Relaxed structures from a DFT study of gaseous SeH(SiH3); name: hydrido(silyl)selenium

They can include metastable forms and fragments. An ion may have rearranged or come apart. Learned potentials proposed many of the starting structures.

The neutral form of SeH(SiH3) (4 H, 1 Se and 1 Si atoms, singlet), relaxed in ωB97X-D3(BJ):
6
pbc="F F F"
Se 0.96 -1.414 0.4
H 0.008 -1.616 1.493
Si -0.089 0.456 -0.339
H -1.478 0.161 -0.755
H -0.107 1.507 0.704
H 0.706 0.906 -1.502

The cation of SeH(SiH3) (4 H, 1 Se and 1 Si atoms, charge +1, doublet), relaxed in ωB97X-D3(BJ):
6
pbc="F F F"
Se 0.87 -1.426 0.495
H -0.145 -1.54 1.559
Si -0.09 0.562 -0.434
H -1.44 0.089 -0.783
H -0.013 1.478 0.716
H 0.818 0.838 -1.553

The anion of SeH(SiH3) (4 H, 1 Se and 1 Si atoms, charge -1, doublet), relaxed in ωB97X-D3(BJ):
6
pbc="F F F"
Se -0.261 1.653 1.195
H 1.041 2.186 0.793
Si 0.064 -0.616 -0.21
H -1.178 -1.181 0.426
H 0.742 -1.939 -0.66
H -0.408 -0.103 -1.544
